Relaxed crystal structures

VB2O4 (P21), relaxed in r2SCAN+U:
{"group": "P2_1", "cell": {"a": 7.13, "b": 7.466, "c": 4.391, "beta": 95.16}, "sites": [["V", "2a", 0.4587, 0, 0.2759], ["V", "2a", 0.0292, 0.9977, 0.2293], ["B", "2a", 0.1826, 0.8432, 0.7248], ["B", "2a", 0.8015, 0.8513, 0.7397], ["B", "2a", 0.7037, 0.6842, 0.2237], ["B", "2a", 0.6806, 0.1728, 0.7994], ["O", "2a", 0.2569, 0.1882, 0.4384], ["O", "2a", 0.745, 0.3182, 0.5836], ["O", "2a", 0.333, 0.4974, 0.3342], ["O", "2a", 0.277, 0.9973, 0.8816], ["O", "2a", 0.1738, 0.3039, 0.9328], ["O", "2a", 0.1966, 0.6823, 0.9109], ["O", "2a", 0.4913, 0.2367, 0.8732], ["O", "2a", 0.9859, 0.9106, 0.6597]]}
